Relaxed point defects in AcVO4 (I41/a)

Each is one defect in a periodic cell, named by the atoms that it adds and removes. Nearby atoms may have rearranged, and its site needn't be the most stable one. Unless it was free, the lattice is the bulk crystal's, which may come from another functional.

Si in place of one V atom (Ac10O40SiV9, charge -1), loosely relaxed in r2SCAN:
60
Lattice="7.9263 2.6421 -6.2142 -2.6421 7.9263 -6.2142 7.9263 2.6421 6.2142" pbc="T T T"
O 5.811 10.608 -9.974
O 7.31 7.953 -8.732
O 8.555 10.598 -8.7
V 7.924 6.637 -7.797
Ac 5.286 9.284 -7.798
O 6.604 6.037 -6.877
O 3.959 7.228 -6.838
O 9.224 7.239 -6.839
O 6.644 3.436 -5.561
O 3.923 4.601 -5.6
O 1.372 8.622 -5.606
O 6.645 8.65 -5.61
O 3.97 9.881 -5.604
O 9.248 9.915 -5.607
O 9.224 4.493 -5.55
V 2.615 3.984 -4.66
Si 7.929 3.97 -4.661
Ac 5.377 6.539 -4.673
Ac 10.501 6.52 -4.66
Ac -0.09 6.686 -4.677
V 2.676 9.236 -4.659
V 7.945 9.284 -4.669
Ac 10.643 11.993 -4.659
O 7.399 5.261 -3.768
O 3.245 2.686 -3.713
O 1.983 5.286 -3.721
O 3.303 7.932 -3.72
O 8.558 7.978 -3.724
O 12.583 10.533 -3.724
O 7.305 10.577 -3.717
O 0.609 2.672 -2.507
O 4.665 5.268 -2.482
O 5.905 7.92 -2.518
O 11.182 7.93 -2.49
O 9.954 10.568 -2.494
O 5.858 2.644 -2.443
O 9.99 5.29 -2.445
Ac 2.646 6.606 -1.554
Ac 7.923 6.584 -1.582
V 5.286 9.233 -1.585
V 10.568 9.25 -1.556
Ac 2.617 1.333 -1.516
V 5.266 3.968 -1.521
V 10.591 3.97 -1.524
Ac 13.245 6.611 -1.515
O 6.606 9.838 -0.666
O 3.95 3.355 -0.59
O 9.276 3.353 -0.596
O 6.588 4.58 -0.598
O 11.908 4.588 -0.594
O 3.987 8.625 -0.628
O 9.251 8.637 -0.619
O 3.97 5.953 0.609
O 9.25 5.984 0.603
O 6.572 7.218 0.604
Ac 7.93 3.974 1.549
V 5.273 6.584 1.547
O 4.682 2.608 2.501
O 5.911 5.291 2.499
O 7.315 2.624 3.699

Si in place of one V atom (Ac10O40SiV9, charge +1), loosely relaxed in r2SCAN:
60
Lattice="7.9263 2.6421 -6.2142 -2.6421 7.9263 -6.2142 7.9263 2.6421 6.2142" pbc="T T T"
O 5.953 10.399 -10.261
O 7.306 7.861 -8.766
O 8.465 10.495 -8.621
Ac 5.338 9.319 -7.907
V 7.858 6.565 -7.766
O 3.878 7.318 -6.874
O 6.498 6.047 -6.845
O 9.141 7.222 -6.825
O 6.654 3.286 -5.744
O 9.097 4.604 -5.713
O 3.893 4.623 -5.644
O 1.272 8.678 -5.636
O 6.547 8.726 -5.65
O 3.896 9.842 -5.545
O 9.215 9.772 -5.499
Si 8.235 3.274 -5.414
Ac 5.155 6.751 -4.771
V 2.637 3.955 -4.667
Ac 10.432 6.525 -4.689
Ac 10.587 11.918 -4.697
Ac 0.147 6.503 -4.649
V 7.857 9.189 -4.627
V 2.56 9.254 -4.646
O 3.242 2.598 -3.805
O 8.301 7.71 -3.794
O 3.117 7.882 -3.734
O 12.524 10.513 -3.691
O 2.162 5.229 -3.614
O 7.258 10.468 -3.633
O 9.4 4.802 -2.909
O 5.088 5.389 -2.586
O 11.158 8.104 -2.619
O 9.887 10.624 -2.558
O 0.563 2.597 -2.465
O 5.916 2.652 -2.505
O 5.878 8.11 -2.474
O 10.152 5.804 -2.065
Ac 2.675 1.414 -1.571
V 5.358 3.997 -1.595
V 10.553 3.959 -1.557
Ac 13.102 6.661 -1.567
V 10.51 9.327 -1.626
Ac 2.625 6.512 -1.478
Ac 7.777 6.617 -1.483
V 5.137 9.304 -1.538
O 3.898 3.548 -0.792
O 3.887 8.554 -0.667
O 9.146 8.676 -0.742
O 6.66 4.492 -0.58
O 11.903 4.511 -0.633
O 9.325 3.408 -0.538
O 6.311 10.138 -0.413
O 3.959 5.958 0.618
O 6.495 7.309 0.579
O 9.133 6.133 0.709
Ac 7.92 3.93 1.588
V 5.242 6.598 1.562
O 4.519 2.599 2.519
O 5.919 5.295 2.47
O 7.125 2.594 3.684

Si in place of one V atom (Ac10O40SiV9, charge +3), loosely relaxed in r2SCAN:
60
Lattice="7.9263 2.6421 -6.2142 -2.6421 7.9263 -6.2142 7.9263 2.6421 6.2142" pbc="T T T"
O 7.306 7.893 -8.787
O 8.587 10.412 -8.556
V 7.919 6.629 -7.781
Ac 5.253 9.156 -7.732
O 3.867 7.161 -6.877
O 9.201 7.328 -6.871
O 6.552 6.138 -6.844
O 9.101 4.803 -5.78
O 6.654 3.419 -5.652
O 3.975 4.597 -5.621
O 1.234 8.734 -5.565
O 6.507 8.747 -5.56
Si 8.227 3.513 -5.532
O 9.203 9.81 -5.524
O 3.848 9.892 -5.545
V 2.685 3.926 -4.713
Ac 5.217 6.716 -4.737
Ac 10.517 6.653 -4.75
Ac 10.566 11.904 -4.692
Ac 0.252 6.496 -4.607
V 7.875 9.204 -4.61
V 2.554 9.285 -4.594
O 8.688 2.935 -3.946
O 3.257 2.572 -3.819
O 8.318 7.704 -3.808
O 2.193 5.201 -3.666
O 3.146 7.888 -3.748
O 12.631 10.678 -3.735
O 7.308 10.47 -3.583
O 8.389 4.06 -3.05
O 9.596 4.842 -2.794
O 5.168 5.396 -2.57
O 9.97 10.517 -2.585
O 0.609 2.633 -2.457
O 5.945 2.618 -2.471
O 10.966 7.799 -2.468
O 5.883 8.126 -2.372
Ac 2.762 1.425 -1.595
V 5.437 4 -1.581
Ac 13.179 6.752 -1.581
V 10.468 9.216 -1.606
V 10.601 3.815 -1.511
Ac 2.79 6.483 -1.527
Ac 7.818 6.684 -1.488
V 5.161 9.351 -1.47
O 3.949 3.623 -0.789
O 11.756 4.695 -0.662
O 3.828 8.675 -0.676
O 9.059 8.748 -0.701
O 6.728 4.528 -0.574
O 9.337 3.286 -0.54
O 6.285 10.219 -0.236
O 9.22 6.097 0.588
O 6.576 7.377 0.552
O 4.005 6.086 0.664
Ac 7.979 3.945 1.61
V 5.327 6.706 1.563
O 5.934 5.386 2.478
O 4.51 2.619 2.602
O 7.211 2.646 3.737

Si in place of one V atom (Ac10O40SiV9, atomic moments summing to 0.9 μB), loosely relaxed in r2SCAN:
60
Lattice="7.9263 2.6421 -6.2142 -2.6421 7.9263 -6.2142 7.9263 2.6421 6.2142" pbc="T T T"
O 5.866 10.626 -10.005
O 7.318 7.936 -8.714
O 8.521 10.589 -8.713
V 7.919 6.619 -7.776
Ac 5.284 9.272 -7.779
O 6.6 6.007 -6.848
O 3.948 7.239 -6.833
O 9.231 7.208 -6.826
O 3.961 4.581 -5.601
O 1.327 8.642 -5.603
O 6.626 8.646 -5.61
O 3.954 9.869 -5.599
O 9.241 9.869 -5.606
O 6.66 3.389 -5.528
O 9.196 4.549 -5.526
V 2.644 3.976 -4.66
Si 7.927 3.969 -4.661
Ac -0.013 6.619 -4.685
Ac 5.298 6.602 -4.683
Ac 10.566 6.586 -4.651
V 2.644 9.251 -4.663
V 7.933 9.257 -4.664
Ac 10.579 11.922 -4.645
O 7.348 5.239 -3.791
O 3.25 2.669 -3.711
O 2.03 5.282 -3.716
O 3.257 7.945 -3.718
O 8.537 7.936 -3.726
O 7.316 10.564 -3.723
O 12.606 10.569 -3.729
O 5.892 2.645 -2.472
O 0.603 2.661 -2.496
O 4.697 5.276 -2.5
O 9.964 5.292 -2.472
O 5.896 7.935 -2.501
O 11.194 7.945 -2.499
O 9.944 10.558 -2.497
Ac 2.648 6.609 -1.556
Ac 7.924 6.59 -1.56
V 5.293 9.252 -1.564
V 10.569 9.251 -1.557
Ac 2.635 1.336 -1.534
V 5.283 3.963 -1.544
V 10.575 3.975 -1.543
Ac 13.224 6.608 -1.535
O 3.964 3.362 -0.61
O 9.264 3.361 -0.608
O 6.595 4.575 -0.609
O 11.895 4.576 -0.609
O 9.263 8.624 -0.619
O 3.982 8.66 -0.615
O 6.612 9.864 -0.637
O 3.977 5.994 0.606
O 9.263 5.999 0.616
O 6.591 7.22 0.601
Ac 7.928 3.974 1.542
V 5.285 6.606 1.547
O 4.68 2.63 2.502
O 5.901 5.301 2.492
O 7.325 2.64 3.714

Si in place of one V atom (Ac10O40SiV9, charge +2, atomic moments summing to 0.9 μB), loosely relaxed in r2SCAN:
60
Lattice="7.9263 2.6421 -6.2142 -2.6421 7.9263 -6.2142 7.9263 2.6421 6.2142" pbc="T T T"
O 8.436 10.501 -8.755
O 7.253 7.901 -8.721
V 7.912 6.622 -7.768
Ac 5.163 9.115 -7.698
O 9.296 7.254 -6.944
O 6.627 5.938 -6.813
O 3.92 7.091 -6.778
O 11.72 11.635 -6.849
O 1.321 8.593 -5.629
O 6.566 8.614 -5.595
O 9.251 9.787 -5.632
O 3.901 9.908 -5.597
O 4.224 4.291 -5.526
O 9.364 4.842 -5.452
O 7.405 2.715 -4.87
Ac 10.745 6.894 -4.769
V 2.724 3.899 -4.715
Ac 0.097 6.527 -4.69
V 7.906 9.219 -4.687
V 2.585 9.279 -4.674
Ac 5.266 6.557 -4.643
Ac 10.397 11.807 -4.609
Si 8.569 4.596 -4.11
O 8.377 2.864 -3.919
O 2.169 5.305 -3.881
O 7.368 10.555 -3.752
O 3.155 2.604 -3.677
O 7.217 5.309 -3.723
O 8.515 7.918 -3.738
O 3.214 7.993 -3.728
O 12.611 10.632 -3.745
O 9.605 5 -2.846
O 5.908 2.632 -2.535
O 0.549 2.692 -2.54
O 4.651 5.252 -2.488
O 9.995 10.537 -2.457
O 11.105 7.819 -2.408
O 5.738 7.942 -2.382
V 10.46 3.878 -1.651
V 5.325 3.953 -1.583
Ac 13.233 6.594 -1.624
Ac 2.683 6.673 -1.634
Ac 7.817 6.689 -1.568
Ac 2.563 1.394 -1.464
V 10.526 9.196 -1.528
V 5.22 9.352 -1.541
O 9.207 3.25 -0.694
O 6.637 4.595 -0.659
O 11.691 4.578 -0.746
O 4.047 3.35 -0.59
O 9.187 8.627 -0.619
O 6.528 9.908 -0.556
O 9.377 5.977 0.484
O 4.047 6.237 0.473
O 6.71 7.209 0.672
Ac 7.958 4.012 1.507
V 5.32 6.688 1.538
O 5.72 5.26 2.414
O 4.549 2.616 2.519
O 7.38 2.745 3.675
